Relaxed surfaces of Sm2O3 (P-3m1)

Miller indices refer to the conventional cell with roughly a = 3.8 Å, c = 5.9 Å. A slab's termination, or an adsorbate's site, needn't be the most stable one. Unless it was free, the lattice is the bulk crystal's, which may come from another functional.

A (0001) slab (9 O and 6 Sm atoms), relaxed in r2SCAN:
15
Lattice="3.7769 0 0 -1.8884 3.2709 0 0 0 31.5507" pbc="T T F"
O 0 2.181 7.72
Sm 1.888 1.09 8.358
O 0 0 9.848
Sm 0 2.181 11.313
O 1.888 1.09 11.944
O 0 2.181 13.672
Sm 1.888 1.09 14.302
O 0 0 15.775
Sm 0 2.181 17.249
O 1.888 1.09 17.878
O 0 2.181 19.607
Sm 1.888 1.09 20.238
O 0 0 21.703
Sm 0 2.181 23.193
O 1.888 1.09 23.83

A (01-11) slab (15 O and 10 Sm atoms), relaxed in r2SCAN:
25
Lattice="3.7769 0 0 -1.8884 6.7812 0 0 0 28.7104" pbc="T T F"
O 1.888 3.793 7.748
Sm 0 4.854 8.397
O 0 0.104 8.767
Sm 1.888 1.804 8.922
O 0 2.889 9.561
O 0 5.407 10.586
Sm 1.888 6.515 11.203
O 1.888 1.57 11.408
Sm 0 3.376 11.754
O 1.888 4.454 12.399
O 0 0.269 13.445
Sm 1.888 1.329 14.124
O 0 3.155 14.355
Sm 1.888 4.982 14.587
O 0 6.042 15.265
O 1.888 1.856 16.311
Sm 0 2.935 16.956
O 1.888 4.741 17.303
Sm 0 6.577 17.507
O 0 0.904 18.125
O 0 3.422 19.15
Sm 1.888 4.506 19.788
O 0 6.207 19.944
Sm 0 1.456 20.313
O 1.888 2.518 20.963

A (01-12) slab (36 O and 24 Sm atoms), relaxed in r2SCAN:
60
Lattice="7.5538 0 0 0 8.8363 0 0 0 28.6531" pbc="T T F"
O 0 5.312 7.86
O 3.777 5.771 7.873
O 0 8.25 8.003
Sm 1.719 6.743 8.136
Sm 5.835 6.743 8.136
Sm 3.777 4.248 9.643
Sm 0 4.06 9.709
O 1.826 5.392 9.925
O 5.728 5.392 9.925
O 2.03 8.176 9.943
O 5.524 8.176 9.943
Sm 0 0.464 10.044
O 2.019 2.519 10.029
O 5.535 2.519 10.029
Sm 3.777 0.714 10.413
Sm 1.9 6.653 11.775
Sm 5.654 6.653 11.775
O 0 7.862 11.894
O 0 1.769 12.113
O 0 4.785 12.097
O 3.777 4.866 12.06
O 3.777 7.891 12.135
O 3.777 1.814 12.337
Sm 1.849 3.019 12.488
Sm 5.705 3.019 12.488
Sm 0 0.201 13.874
Sm 3.777 0.251 14.037
O 1.858 1.439 14.25
O 5.696 1.439 14.25
O 1.789 7.265 14.327
O 5.765 7.265 14.327
O 1.858 4.253 14.403
O 5.696 4.253 14.403
Sm 3.777 5.442 14.616
Sm 0 5.491 14.779
Sm 1.849 2.674 16.165
Sm 5.705 2.674 16.165
O 3.777 3.879 16.316
O 0 3.924 16.54
O 3.777 6.638 16.518
O 3.777 0.827 16.593
O 0 0.908 16.556
O 0 6.667 16.76
Sm 1.9 7.876 16.878
Sm 5.654 7.876 16.878
Sm 3.777 4.978 18.24
O 2.019 3.174 18.624
O 5.535 3.174 18.624
Sm 0 5.229 18.609
O 1.826 0.3 18.728
O 5.728 0.3 18.728
O 2.03 6.353 18.71
O 5.524 6.353 18.71
Sm 0 1.632 18.944
Sm 3.777 1.445 19.01
Sm 1.719 7.786 20.517
Sm 5.835 7.786 20.517
O 0 6.279 20.65
O 0 0.381 20.793
O 3.777 8.758 20.781

A (01-13) slab (21 O and 14 Sm atoms), relaxed in r2SCAN:
35
Lattice="3.7769 0 0 -1.8884 11.4706 0 0 0 27.0173" pbc="T T F"
O 0 3.004 7.672
Sm 1.888 1.804 8.024
O 0 0.262 8.61
O 1.888 8.649 9.068
Sm 0 9.789 9.203
O 1.888 5.631 9.279
Sm 0 4.498 9.379
O 1.888 2.693 10.075
Sm 0 1.004 10.934
Sm 1.888 7.246 10.863
O 0 11.233 10.917
O 0 8.485 11.156
O 0 5.491 11.647
O 0 2.626 12.493
Sm 1.888 3.912 12.479
Sm 0 9.986 12.896
O 1.888 11.296 12.955
O 1.888 8.394 13.509
O 1.888 5.493 14.063
Sm 0 6.802 14.121
Sm 0 1.407 14.538
O 1.888 2.692 14.524
O 0 11.298 15.371
O 0 8.304 15.861
Sm 1.888 4.314 16.084
O 0 5.555 16.101
Sm 1.888 9.542 16.155
O 0 2.625 16.943
Sm 1.888 0.82 17.639
O 1.888 11.157 17.738
Sm 0 6.999 17.815
O 1.888 8.139 17.95
O 1.888 5.056 18.407
Sm 0 3.514 18.993
O 1.888 2.314 19.345
